Relaxed structures: P-421c Pd4S(001) on Pm-3m RbHgF3(100)

4 cells of Pd4S(001) on 5 of RbHgF3(100), with [100] along [012]; the film is strained by −1.4% and −1.4% in the plane and +2.1% along its normal. The learned potential PET-MAD placed the film on the substrate, for up to three pairs of terminations. DFT then relaxed up to 6 Å on each side of the interface, with the rest of the substrate held and the rest of the film rigid, and the same atoms of each slab alone.

The interface (75 F, 25 Hg, 80 Pd, 25 Rb and 20 S atoms), relaxed in r2SCAN+rVV10:
225
Lattice="4.5295 9.059 0 -9.059 4.5295 0 0 0 48" pbc="T T F"
F -2.282 2.269 6.526
F -6.812 6.798 6.526
F -2.282 6.798 6.526
F 2.248 6.798 6.526
F -2.282 11.328 6.526
Rb -4.542 4.524 6.949
Rb -0.012 4.524 6.949
Rb -4.542 9.053 6.949
Rb -0.012 9.053 6.949
Rb 4.517 9.053 6.949
Hg -2.272 2.265 8.744
Hg -6.802 6.794 8.744
Hg -2.272 6.794 8.744
Hg 2.257 6.794 8.744
Hg -2.272 11.324 8.744
F -0.007 2.247 8.865
F -6.815 4.529 8.863
F -2.286 4.529 8.863
F 2.244 4.529 8.863
F -4.536 6.776 8.865
F -0.007 6.776 8.865
F -2.286 9.058 8.863
F 2.244 9.058 8.863
F -4.536 11.306 8.865
F -0.007 11.306 8.865
F -2.265 2.267 11.017
F -6.794 6.796 11.017
F -2.265 6.796 11.017
F 2.265 6.796 11.017
F -2.265 11.326 11.017
Rb -4.536 4.522 11.111
Rb -0.007 4.522 11.111
Rb -4.536 9.052 11.111
Rb -0.007 9.052 11.111
Rb 4.523 9.052 11.111
F -4.529 2.265 13.278
Hg -2.265 2.265 13.278
F 0 2.265 13.278
F -6.794 4.529 13.278
F -2.265 4.529 13.278
F 2.265 4.529 13.278
Hg -6.794 6.794 13.278
F -4.529 6.794 13.278
Hg -2.265 6.794 13.278
F 0 6.794 13.278
Hg 2.265 6.794 13.278
F -2.265 9.059 13.278
F 2.265 9.059 13.278
F -4.529 11.324 13.278
Hg -2.265 11.324 13.278
Rb 0 0 15.543
F -2.265 2.265 15.543
Rb -4.529 4.529 15.543
Rb 0 4.529 15.543
F -6.794 6.794 15.543
F -2.265 6.794 15.543
F 2.265 6.794 15.543
Rb -4.529 9.059 15.543
Rb 0 9.059 15.543
F -2.265 11.324 15.543
F -4.529 2.265 17.807
Hg -2.265 2.265 17.807
F 0 2.265 17.807
F -6.794 4.529 17.807
F -2.265 4.529 17.807
F 2.265 4.529 17.807
Hg -6.794 6.794 17.807
F -4.529 6.794 17.807
Hg -2.265 6.794 17.807
F 0 6.794 17.807
Hg 2.265 6.794 17.807
F -2.265 9.059 17.807
F 2.265 9.059 17.807
F -4.529 11.324 17.807
Hg -2.265 11.324 17.807
Rb 0 0 20.072
F -2.265 2.265 20.072
Rb -4.529 4.529 20.072
Rb 0 4.529 20.072
F -6.794 6.794 20.072
F -2.265 6.794 20.072
F 2.265 6.794 20.072
Rb -4.529 9.059 20.072
Rb 0 9.059 20.072
F -2.265 11.324 20.072
F -4.529 2.265 22.337
Hg -2.265 2.265 22.337
F 0 2.265 22.337
F -6.794 4.529 22.337
F -2.265 4.529 22.337
F 2.265 4.529 22.337
Hg -6.794 6.794 22.337
F -4.529 6.794 22.337
Hg -2.265 6.794 22.337
F 0 6.794 22.337
Hg 2.265 6.794 22.337
F -2.265 9.059 22.337
F 2.265 9.059 22.337
F -4.529 11.324 22.337
Hg -2.265 11.324 22.337
Rb -4.488 4.619 24.05
Rb 0.052 4.451 24.07
Rb -0.027 9.01 24.359
F -1.928 2.451 24.64
F -7.053 5.994 24.554
F -2.009 7.021 24.573
Rb 4.198 9.002 24.602
F -2.289 11.842 24.634
F 1.804 6.582 24.662
Rb -4.514 9.668 24.749
F -4.695 7.062 25.466
F 0.247 11.02 26.186
F 0.523 2.969 26.321
F -0.972 5.291 26.329
F -2.042 9.352 26.306
F 1.7 8.757 26.503
F -3.72 4.49 26.561
F -6.389 9.079 26.648
Hg -6.081 3.207 26.711
Hg -6.578 6.195 26.681
Hg -2.821 7.191 26.697
Hg -1.887 2.82 26.84
Hg 1.112 6.322 26.866
F -4.934 11.413 26.911
F 0.059 0.523 27.202
Pd 0.885 10.237 28.107
Pd -4.268 5.519 28.318
Pd 2.812 7.778 28.331
Pd -2.012 10.034 28.313
Pd 0.367 3.348 28.433
Pd -5.826 8.143 28.424
Pd -3.565 12.642 28.419
Pd -1.348 5.715 28.469
Pd -0.202 7.985 29.318
Pd -5.271 3.253 29.365
Pd -2.43 3.41 29.444
Pd -6.887 5.691 29.421
Pd -3.081 7.839 29.391
Pd -0.881 1.106 29.527
Pd 1.386 5.69 29.542
Pd -4.659 10.277 29.54
S 1.711 9.04 29.825
S -4.999 6.807 30.054
S -2.701 11.306 30.052
S -0.457 4.444 30.238
Pd -1.707 9.463 31.137
Pd 0.763 10.752 31.097
Pd 0.651 2.65 31.202
Pd -3.942 4.947 31.158
Pd -1.522 6.361 31.162
Pd 2.815 7.354 31.154
Pd -6.075 8.635 31.201
Pd -3.777 13.147 31.186
Pd -5.971 3.076 32.18
Pd -1.735 3.646 32.222
Pd -6.244 5.879 32.244
Pd -3.741 7.656 32.224
Pd 0.491 8.177 32.247
Pd -1.443 0.889 32.292
Pd 0.793 5.388 32.285
Pd -4.021 10.459 32.262
S -3.87 3.366 33.061
S -8.369 5.639 33.099
S -1.62 7.905 33.081
S -6.129 10.188 33.078
Pd 0.401 3.234 34
Pd -4.129 5.499 34
Pd -1.349 5.784 33.998
Pd 2.666 7.764 34
Pd -5.878 8.049 33.998
Pd -1.864 10.029 34
Pd 0.916 10.314 33.998
Pd -3.613 12.579 33.998
Pd -0.885 1.044 35.074
Pd -5.415 3.308 35.074
Pd -2.328 3.443 35.073
Pd 1.379 5.573 35.074
Pd -6.857 5.708 35.073
Pd -3.15 7.838 35.074
Pd -0.063 7.973 35.073
Pd -4.592 10.238 35.073
S -0.475 4.508 35.966
S -5.004 6.773 35.966
S 1.79 9.038 35.966
S -2.739 11.303 35.966
Pd 0.596 2.646 36.841
Pd -3.934 4.91 36.841
Pd -1.546 6.37 36.839
Pd 2.86 7.175 36.841
Pd -6.076 8.634 36.839
Pd -1.669 9.44 36.841
Pd 0.719 10.899 36.839
Pd -3.811 13.164 36.839
Pd -1.501 0.833 37.898
Pd -6.03 3.097 37.898
Pd -1.717 3.648 37.895
Pd 0.764 5.362 37.898
Pd -6.247 5.913 37.895
Pd -3.766 7.627 37.898
Pd 0.548 8.178 37.895
Pd -3.982 10.443 37.895
S -3.872 3.377 38.735
S -8.402 5.642 38.735
S -1.608 7.907 38.735
S -6.137 10.172 38.735
Pd 0.409 3.198 39.768
Pd -4.12 5.463 39.768
Pd -1.377 5.821 39.763
Pd 2.674 7.728 39.768
Pd -5.907 8.086 39.763
Pd -1.855 9.992 39.768
Pd 0.887 10.351 39.763
Pd -3.642 12.616 39.763
Pd -0.908 1.076 40.67
Pd -5.438 3.341 40.67
Pd -2.326 3.419 40.668
Pd 1.357 5.605 40.67
Pd -6.855 5.683 40.668
Pd -3.173 7.87 40.67
Pd -0.061 7.948 40.668
Pd -4.59 10.213 40.668
S -0.486 4.513 41.481
S -5.016 6.777 41.481
S 1.778 9.042 41.481
S -2.751 11.307 41.481

The strained slab of P-421c Pd4S(001) alone (80 Pd and 20 S atoms), relaxed in r2SCAN+rVV10:
100
Lattice="4.5295 9.059 0 -9.059 4.5295 0 0 0 26.88" pbc="T T F"
Pd 0.388 3.221 6.895
Pd -4.141 5.485 6.894
Pd -1.381 5.818 6.896
Pd 2.654 7.749 6.894
Pd -5.911 8.084 6.896
Pd -1.877 10.015 6.896
Pd 0.883 10.348 6.895
Pd -3.645 12.612 6.897
Pd -0.852 1.054 7.892
Pd -5.381 3.319 7.893
Pd -2.405 3.455 7.886
Pd 1.413 5.584 7.893
Pd -6.934 5.721 7.885
Pd -3.116 7.848 7.892
Pd -0.14 7.985 7.885
Pd -4.669 10.249 7.886
S -0.496 4.518 8.566
S -5.025 6.783 8.565
S 1.769 9.047 8.564
S -2.76 11.312 8.568
Pd 0.566 2.683 9.639
Pd -3.964 4.948 9.639
Pd -1.543 6.36 9.64
Pd 2.831 7.213 9.639
Pd -6.073 8.624 9.64
Pd -1.699 9.476 9.639
Pd 0.721 10.889 9.64
Pd -3.808 13.155 9.64
Pd -1.485 0.855 10.717
Pd -6.015 3.118 10.716
Pd -1.757 3.66 10.712
Pd 0.78 5.384 10.717
Pd -6.287 5.925 10.712
Pd -3.75 7.648 10.717
Pd 0.508 8.189 10.712
Pd -4.022 10.455 10.712
S -3.885 3.389 11.566
S -8.415 5.654 11.566
S -1.621 7.919 11.566
S -6.15 10.184 11.566
Pd 0.385 3.246 12.471
Pd -4.145 5.511 12.471
Pd -1.365 5.796 12.469
Pd 2.649 7.776 12.471
Pd -5.894 8.061 12.469
Pd -1.88 10.04 12.471
Pd 0.9 10.326 12.469
Pd -3.63 12.59 12.469
Pd -0.902 1.055 13.545
Pd -5.431 3.32 13.545
Pd -2.344 3.455 13.544
Pd 1.363 5.585 13.545
Pd -6.873 5.72 13.544
Pd -3.166 7.85 13.545
Pd -0.079 7.985 13.544
Pd -4.609 10.249 13.544
S -0.491 4.52 14.437
S -5.02 6.785 14.437
S 1.774 9.05 14.437
S -2.756 11.314 14.437
Pd 0.579 2.657 15.312
Pd -3.95 4.922 15.312
Pd -1.562 6.381 15.311
Pd 2.844 7.187 15.312
Pd -6.092 8.646 15.311
Pd -1.685 9.451 15.312
Pd 0.702 10.911 15.311
Pd -3.827 13.176 15.311
Pd -1.517 0.844 16.37
Pd -6.047 3.109 16.37
Pd -1.733 3.66 16.367
Pd 0.748 5.374 16.37
Pd -6.263 5.925 16.367
Pd -3.782 7.639 16.37
Pd 0.531 8.19 16.367
Pd -3.998 10.454 16.367
S -3.889 3.389 17.206
S -8.418 5.654 17.206
S -1.624 7.919 17.206
S -6.153 10.183 17.206
Pd 0.393 3.21 18.24
Pd -4.136 5.475 18.24
Pd -1.394 5.833 18.234
Pd 2.658 7.739 18.24
Pd -5.923 8.098 18.234
Pd -1.872 10.004 18.24
Pd 0.871 10.362 18.234
Pd -3.658 12.627 18.234
Pd -0.924 1.088 19.141
Pd -5.454 3.352 19.141
Pd -2.342 3.43 19.139
Pd 1.34 5.617 19.141
Pd -6.871 5.695 19.139
Pd -3.189 7.882 19.141
Pd -0.077 7.96 19.139
Pd -4.607 10.225 19.139
S -0.503 4.524 19.953
S -5.032 6.789 19.953
S 1.762 9.054 19.953
S -2.767 11.319 19.953

The interface (75 F, 25 Hg, 80 Pd, 25 Rb and 20 S atoms), relaxed in r2SCAN+rVV10:
225
Lattice="4.5295 9.059 0 -9.059 4.5295 0 0 0 50.4" pbc="T T F"
F -2.282 2.269 7.651
F -6.812 6.798 7.651
F -2.282 6.798 7.651
F 2.248 6.798 7.651
F -2.282 11.328 7.651
Rb -4.542 4.524 8.074
Rb -0.012 4.524 8.074
Rb -4.542 9.053 8.074
Rb -0.012 9.053 8.074
Rb 4.517 9.053 8.074
Hg -2.272 2.265 9.87
Hg -6.802 6.794 9.87
Hg -2.272 6.794 9.87
Hg 2.257 6.794 9.87
Hg -2.272 11.324 9.87
F -0.007 2.247 9.99
F -6.815 4.529 9.988
F -2.286 4.529 9.988
F 2.244 4.529 9.988
F -4.536 6.776 9.99
F -0.007 6.776 9.99
F -2.286 9.058 9.988
F 2.244 9.058 9.988
F -4.536 11.306 9.99
F -0.007 11.306 9.99
F -2.265 2.267 12.142
F -6.794 6.796 12.142
F -2.265 6.796 12.142
F 2.265 6.796 12.142
F -2.265 11.326 12.142
Rb -4.536 4.522 12.236
Rb -0.007 4.522 12.236
Rb -4.536 9.052 12.236
Rb -0.007 9.052 12.236
Rb 4.523 9.052 12.236
F -4.529 2.265 14.403
Hg -2.265 2.265 14.403
F 0 2.265 14.403
F -6.794 4.529 14.403
F -2.265 4.529 14.403
F 2.265 4.529 14.403
Hg -6.794 6.794 14.403
F -4.529 6.794 14.403
Hg -2.265 6.794 14.403
F 0 6.794 14.403
Hg 2.265 6.794 14.403
F -2.265 9.059 14.403
F 2.265 9.059 14.403
F -4.529 11.324 14.403
Hg -2.265 11.324 14.403
Rb 0 0 16.668
F -2.265 2.265 16.668
Rb -4.529 4.529 16.668
Rb 0 4.529 16.668
F -6.794 6.794 16.668
F -2.265 6.794 16.668
F 2.265 6.794 16.668
Rb -4.529 9.059 16.668
Rb 0 9.059 16.668
F -2.265 11.324 16.668
F -4.529 2.265 18.933
Hg -2.265 2.265 18.933
F 0 2.265 18.933
F -6.794 4.529 18.933
F -2.265 4.529 18.933
F 2.265 4.529 18.933
Hg -6.794 6.794 18.933
F -4.529 6.794 18.933
Hg -2.265 6.794 18.933
F 0 6.794 18.933
Hg 2.265 6.794 18.933
F -2.265 9.059 18.933
F 2.265 9.059 18.933
F -4.529 11.324 18.933
Hg -2.265 11.324 18.933
Rb 0 0 21.197
F -2.265 2.265 21.197
Rb -4.529 4.529 21.197
Rb 0 4.529 21.197
F -6.794 6.794 21.197
F -2.265 6.794 21.197
F 2.265 6.794 21.197
Rb -4.529 9.059 21.197
Rb 0 9.059 21.197
F -2.265 11.324 21.197
F -4.529 2.265 23.462
Hg -2.265 2.265 23.462
F 0 2.265 23.462
F -6.794 4.529 23.462
F -2.265 4.529 23.462
F 2.265 4.529 23.462
Hg -6.794 6.794 23.462
F -4.529 6.794 23.462
Hg -2.265 6.794 23.462
F 0 6.794 23.462
Hg 2.265 6.794 23.462
F -2.265 9.059 23.462
F 2.265 9.059 23.462
F -4.529 11.324 23.462
Hg -2.265 11.324 23.462
Rb -0.033 4.462 25.244
F -2.481 5.774 25.548
Rb -4.618 8.992 25.456
Rb 0.316 9.245 25.574
Rb -4.557 13.433 25.596
F -2.457 11.273 25.747
F -2.244 2.546 25.76
Rb -4.849 4.291 25.75
F 2.312 6.745 25.8
F -6.905 7.291 25.758
F -2.111 8.343 26.403
F -4.645 6.639 27.316
F 0.172 1.812 27.473
F 2.296 9.278 27.48
Hg -2.332 6.221 27.614
F -0.24 11.266 27.694
F 0.478 5.158 27.785
Hg -2.219 10.033 27.8
Hg -7.009 7.541 28.005
Hg -1.868 2.659 28.052
Hg 2.25 6.891 28.065
F -4.484 12.134 28.06
F -6.535 4.86 28.35
F -4.551 9.37 28.27
F -0.187 8.418 28.448
Pd -8.402 4.935 29.375
Pd -5.085 6.033 29.409
Pd -0.957 4.866 29.506
Pd -3.997 3.014 29.567
Pd -1.783 7.72 29.646
Pd 1.491 9.01 29.58
Pd -6.105 9.416 29.652
Pd -3.272 11.42 29.732
S 3.378 9.367 30.609
S 1.001 4.816 30.706
S -3.596 7.061 30.665
S -1.324 11.627 30.725
Pd -7.669 7.119 30.8
Pd -1.543 2.492 30.98
Pd -3.148 4.909 31.289
Pd 0.642 6.984 31.303
Pd 3.452 7.179 31.3
Pd -3.779 9.257 31.363
Pd -0.939 9.509 31.445
Pd -6.075 4.706 31.493
Pd -0.525 4.646 32.449
Pd -8.795 5.043 32.414
Pd -5.113 7.049 32.442
Pd 1.791 9.312 32.434
Pd -4.212 2.65 32.488
Pd -1.979 7.125 32.503
Pd -6.598 9.391 32.513
Pd -2.859 11.581 32.56
S -0.088 8.234 33.336
S -2.391 3.696 33.398
S -6.892 5.926 33.421
S -4.702 10.449 33.351
Pd -1.347 1.834 34.233
Pd 1.043 3.221 34.24
Pd -3.487 5.527 34.233
Pd 3.337 7.802 34.236
Pd -3.615 8.609 34.24
Pd -5.853 4.078 34.3
Pd 0.913 6.368 34.259
Pd -1.206 10.048 34.27
Pd -3.687 2.8 35.326
Pd -1.138 4.545 35.325
Pd -8.217 5.065 35.326
Pd -5.668 6.81 35.325
Pd -1.422 7.329 35.326
Pd 1.126 9.074 35.325
Pd -5.952 9.594 35.326
Pd -3.403 11.339 35.325
S 0.983 4.807 36.217
S -3.547 7.072 36.217
S 3.248 9.336 36.217
S -1.282 11.601 36.217
Pd -1.538 2.399 37.111
Pd 1.242 2.684 37.108
Pd -6.068 4.664 37.111
Pd -3.288 4.949 37.108
Pd 0.727 6.929 37.111
Pd 3.506 7.214 37.108
Pd -3.803 9.194 37.111
Pd -1.023 9.479 37.108
Pd -0.582 4.766 38.101
Pd -5.111 7.031 38.101
Pd 1.683 9.295 38.101
Pd -2.846 11.56 38.101
Pd 0.18 0.366 38.393
Pd -4.35 2.631 38.393
Pd 2.444 4.896 38.393
Pd -2.085 7.161 38.393
S -2.418 3.742 38.995
S -6.948 6.007 38.995
S -0.154 8.271 38.995
S -4.683 10.536 38.995
Pd 0.698 3.012 39.831
Pd -3.831 5.277 39.831
Pd 2.963 7.542 39.831
Pd -1.567 9.806 39.831
Pd -1.809 1.841 40.001
Pd -6.339 4.106 40.001
Pd 0.456 6.37 40.001
Pd -4.074 8.635 40.001
Pd -1.26 4.477 41.053
Pd -5.789 6.742 41.053
Pd 1.005 9.007 41.053
Pd -3.525 11.271 41.053
Pd -0.021 0.226 41.304
Pd -4.551 2.49 41.304
Pd 2.244 4.755 41.304
Pd -2.286 7.02 41.304
Pd 0.709 2.487 42.458
Pd -3.82 4.752 42.458
Pd 2.974 7.016 42.458
Pd -1.556 9.281 42.458
Pd -2.105 2.45 42.603
Pd -6.634 4.714 42.603
S 0.408 4.734 42.633
S -4.121 6.999 42.633
Pd 0.16 6.979 42.603
Pd -4.369 9.244 42.603
S 2.673 9.263 42.633
S -1.857 11.528 42.633

The strained slab of P-421c Pd4S(001) alone (80 Pd and 20 S atoms), relaxed in r2SCAN+rVV10:
100
Lattice="4.5295 9.059 0 -9.059 4.5295 0 0 0 26.88" pbc="T T F"
S -6.244 3.229 6.875
Pd -5.781 6.187 6.897
S -3.974 7.751 6.885
Pd -3.52 10.723 6.899
Pd -8.105 4.528 7.228
Pd -5.836 9.051 7.232
Pd -3.981 3.583 7.345
Pd -1.711 8.117 7.346
Pd -1.34 5.287 7.403
Pd 0.922 9.812 7.402
S 0.954 4.959 7.687
S 3.215 9.49 7.687
Pd 1.123 2.726 8.247
Pd 3.388 7.258 8.25
Pd -1.602 2.608 8.485
Pd -3.603 6.097 8.458
Pd 0.665 7.137 8.486
Pd -1.338 10.636 8.451
Pd -5.957 4.491 9.027
Pd -3.684 9.022 9.028
Pd 0.131 0.657 9.742
Pd 2.396 5.187 9.741
Pd -0.357 4.663 9.799
Pd 1.905 9.195 9.801
Pd -4.005 2.642 9.944
Pd -5.603 7.19 9.882
Pd -1.739 7.167 9.944
Pd -3.338 11.719 9.883
S -2.173 3.677 10.694
S 0.09 8.206 10.696
S -6.996 5.691 10.809
S -4.732 10.22 10.81
Pd -1.298 9.943 11.243
Pd -3.56 5.412 11.252
Pd 1.054 3.154 11.565
Pd 3.318 7.684 11.565
Pd -1.373 1.761 11.687
Pd -5.899 3.864 11.681
Pd 0.891 6.29 11.687
Pd -3.634 8.393 11.681
Pd -3.728 2.652 12.699
Pd -1.179 4.396 12.698
Pd -8.257 4.916 12.699
Pd -5.709 6.661 12.698
Pd -1.463 7.181 12.699
Pd 1.086 8.926 12.698
Pd -5.993 9.446 12.699
Pd -3.444 11.191 12.698
S 0.942 4.659 13.59
S -3.587 6.923 13.59
S 3.207 9.188 13.59
S -1.322 11.453 13.59
Pd -1.579 2.251 14.483
Pd 1.201 2.536 14.481
Pd -6.109 4.516 14.483
Pd -3.328 4.801 14.481
Pd 0.686 6.781 14.483
Pd 3.466 7.066 14.481
Pd -3.844 9.045 14.483
Pd -1.064 9.33 14.481
Pd -0.622 4.618 15.474
Pd -5.152 6.882 15.474
Pd 1.642 9.147 15.474
Pd -2.887 11.412 15.474
Pd -4.391 2.483 15.766
Pd -8.92 4.747 15.766
Pd -2.126 7.012 15.766
Pd -6.655 9.277 15.766
S -2.459 3.594 16.367
S -6.989 5.858 16.367
S -0.194 8.123 16.367
S -4.724 10.388 16.367
Pd 0.658 2.864 17.204
Pd -3.872 5.129 17.204
Pd 2.922 7.393 17.204
Pd -1.607 9.658 17.204
Pd -1.85 1.693 17.374
Pd -6.379 3.957 17.374
Pd 0.415 6.222 17.374
Pd -4.115 8.487 17.374
Pd -1.3 4.329 18.425
Pd -5.83 6.594 18.425
Pd 0.964 8.858 18.425
Pd -3.565 11.123 18.425
Pd -0.062 0.077 18.676
Pd -4.591 2.342 18.676
Pd 2.203 4.607 18.676
Pd -2.327 6.871 18.676
Pd 0.668 2.338 19.831
Pd -3.861 4.603 19.831
Pd 2.933 6.868 19.831
Pd -1.596 9.133 19.831
Pd -2.145 2.301 19.976
Pd -6.675 4.566 19.976
S 0.368 4.586 20.006
Pd 0.119 6.831 19.976
S -4.162 6.85 20.006
Pd -4.41 9.095 19.976
S 2.632 9.115 20.006
S -1.897 11.38 20.006

The interface (75 F, 25 Hg, 80 Pd, 25 Rb and 20 S atoms), relaxed in r2SCAN+rVV10:
225
Lattice="4.5295 9.059 0 -9.059 4.5295 0 0 0 50.4" pbc="T T F"
F -2.282 2.269 7.556
F -6.812 6.798 7.556
F -2.282 6.798 7.556
F 2.248 6.798 7.556
F -2.282 11.328 7.556
Rb -4.542 4.524 7.979
Rb -0.012 4.524 7.979
Rb -4.542 9.053 7.979
Rb -0.012 9.053 7.979
Rb 4.517 9.053 7.979
Hg -2.272 2.265 9.774
Hg -6.802 6.794 9.774
Hg -2.272 6.794 9.774
Hg 2.257 6.794 9.774
Hg -2.272 11.324 9.774
F -0.007 2.247 9.895
F -6.815 4.529 9.893
F -2.286 4.529 9.893
F 2.244 4.529 9.893
F -4.536 6.776 9.895
F -0.007 6.776 9.895
F -2.286 9.058 9.893
F 2.244 9.058 9.893
F -4.536 11.306 9.895
F -0.007 11.306 9.895
F -2.265 2.267 12.047
F -6.794 6.796 12.047
F -2.265 6.796 12.047
F 2.265 6.796 12.047
F -2.265 11.326 12.047
Rb -4.536 4.522 12.141
Rb -0.007 4.522 12.141
Rb -4.536 9.052 12.141
Rb -0.007 9.052 12.141
Rb 4.523 9.052 12.141
F -4.529 2.265 14.308
Hg -2.265 2.265 14.308
F 0 2.265 14.308
F -6.794 4.529 14.308
F -2.265 4.529 14.308
F 2.265 4.529 14.308
Hg -6.794 6.794 14.308
F -4.529 6.794 14.308
Hg -2.265 6.794 14.308
F 0 6.794 14.308
Hg 2.265 6.794 14.308
F -2.265 9.059 14.308
F 2.265 9.059 14.308
F -4.529 11.324 14.308
Hg -2.265 11.324 14.308
Rb 0 0 16.572
F -2.265 2.265 16.572
Rb -4.529 4.529 16.572
Rb 0 4.529 16.572
F -6.794 6.794 16.572
F -2.265 6.794 16.572
F 2.265 6.794 16.572
Rb -4.529 9.059 16.572
Rb 0 9.059 16.572
F -2.265 11.324 16.572
F -4.529 2.265 18.837
Hg -2.265 2.265 18.837
F 0 2.265 18.837
F -6.794 4.529 18.837
F -2.265 4.529 18.837
F 2.265 4.529 18.837
Hg -6.794 6.794 18.837
F -4.529 6.794 18.837
Hg -2.265 6.794 18.837
F 0 6.794 18.837
Hg 2.265 6.794 18.837
F -2.265 9.059 18.837
F 2.265 9.059 18.837
F -4.529 11.324 18.837
Hg -2.265 11.324 18.837
Rb 0 0 21.102
F -2.265 2.265 21.102
Rb -4.529 4.529 21.102
Rb 0 4.529 21.102
F -6.794 6.794 21.102
F -2.265 6.794 21.102
F 2.265 6.794 21.102
Rb -4.529 9.059 21.102
Rb 0 9.059 21.102
F -2.265 11.324 21.102
F -4.529 2.265 23.367
Hg -2.265 2.265 23.367
F 0 2.265 23.367
F -6.794 4.529 23.367
F -2.265 4.529 23.367
F 2.265 4.529 23.367
Hg -6.794 6.794 23.367
F -4.529 6.794 23.367
Hg -2.265 6.794 23.367
F 0 6.794 23.367
Hg 2.265 6.794 23.367
F -2.265 9.059 23.367
F 2.265 9.059 23.367
F -4.529 11.324 23.367
Hg -2.265 11.324 23.367
Rb -4.51 4.595 25.423
Rb 0.122 4.642 25.438
Rb 4.428 8.868 25.466
F -2.686 1.841 25.607
F 2.398 6.611 25.594
F -2.475 7.002 25.624
F -6.417 7.216 25.632
Rb -0.213 8.997 25.575
Rb -4.389 9.153 25.565
F -2.169 11.069 25.638
F -0.011 2.235 26.848
F -6.768 4.395 27.04
F -2.258 4.641 27.123
F 0.16 6.73 27.29
F -4.683 11.441 27.518
Hg -2.156 2.338 27.636
Hg -6.956 6.663 27.67
F -2.292 9.021 27.694
Hg 2.247 6.745 27.908
Hg -2.217 6.76 27.887
Hg -2.307 11.353 27.905
F -4.611 6.85 28.267
F 2.566 9.098 28.335
F 0.03 11.04 28.274
F 1.816 4.435 28.437
S -6.843 5.606 29.933
S -0.094 7.852 29.914
S -4.428 9.867 29.898
S -2.213 3.12 29.963
Pd -4.746 6.501 30.459
Pd 1.975 8.742 30.49
Pd 0.266 11.159 30.49
Pd -8.617 4.325 30.558
Pd -0.374 4.276 30.574
Pd -1.882 6.63 30.601
Pd -6.436 8.896 30.578
Pd -2.605 11.021 30.579
Pd -5.911 4.197 31.533
Pd 0.865 6.474 31.544
Pd -1.353 1.827 31.612
Pd -3.149 4.41 31.621
Pd -3.636 8.668 31.643
Pd -5.353 11.195 31.561
Pd -7.704 6.758 31.673
Pd -0.875 8.994 31.695
S 1.182 4.396 32.516
S -3.383 6.515 32.512
S 3.439 8.765 32.484
S -1.072 11.192 32.507
Pd -5.497 6.297 33.337
Pd 1.326 8.573 33.346
Pd -3.486 2.277 33.366
Pd -0.945 4.025 33.367
Pd -8.034 4.55 33.388
Pd -1.245 6.804 33.402
Pd -5.761 9.076 33.388
Pd -3.193 10.831 33.39
Pd 3.5 7.286 34.448
Pd -1.151 1.308 34.464
Pd 1.237 2.755 34.47
Pd -5.67 3.574 34.461
Pd -3.303 5.02 34.466
Pd 1.118 5.843 34.457
Pd -3.417 8.099 34.458
Pd -1.017 9.549 34.465
S -2.219 3.167 35.335
S -6.749 5.431 35.335
S 0.045 7.696 35.335
S -4.484 9.961 35.335
Pd -4.073 2.1 36.226
Pd -0.368 4.234 36.228
Pd -8.602 4.365 36.226
Pd -4.897 6.499 36.228
Pd -1.808 6.63 36.226
Pd 1.897 8.764 36.228
Pd -6.337 8.894 36.226
Pd -2.633 11.029 36.228
Pd -1.349 1.891 37.302
Pd -5.878 4.156 37.302
Pd -3.093 4.442 37.301
Pd 0.916 6.421 37.302
Pd -7.623 6.707 37.301
Pd -3.614 8.685 37.302
Pd -0.828 8.972 37.301
Pd -5.358 11.236 37.301
S 1.179 4.298 38.187
S -3.35 6.563 38.187
S 3.444 8.828 38.187
S -1.086 11.092 38.187
Pd -3.488 2.304 39.059
Pd -0.948 4.03 39.059
Pd -8.018 4.569 39.059
Pd -5.478 6.295 39.059
Pd -1.223 6.834 39.059
Pd 1.317 8.56 39.059
Pd -5.753 9.098 39.059
Pd -3.213 10.824 39.059
Pd -1.159 1.301 40.111
Pd 1.252 2.767 40.111
Pd -5.689 3.565 40.111
Pd -3.277 5.031 40.111
Pd 1.105 5.83 40.111
Pd 3.517 7.296 40.111
Pd -3.424 8.095 40.111
Pd -1.013 9.561 40.111
S -2.223 3.162 41.15
S -6.752 5.427 41.15
S 0.042 7.692 41.15
S -4.487 9.957 41.15
Pd -4.132 2.086 41.921
Pd -0.313 4.245 41.918
Pd -8.661 4.351 41.921
Pd -4.842 6.51 41.918
Pd -1.867 6.615 41.921
Pd 1.952 8.774 41.918
Pd -6.397 8.88 41.921
Pd -2.577 11.039 41.918
Pd -1.326 1.863 42.83
Pd -5.855 4.128 42.83
Pd -3.12 4.468 42.825
Pd 0.939 6.392 42.83
Pd -7.65 6.733 42.825
Pd -3.59 8.657 42.83
Pd -0.856 8.998 42.825
Pd -5.385 11.262 42.825
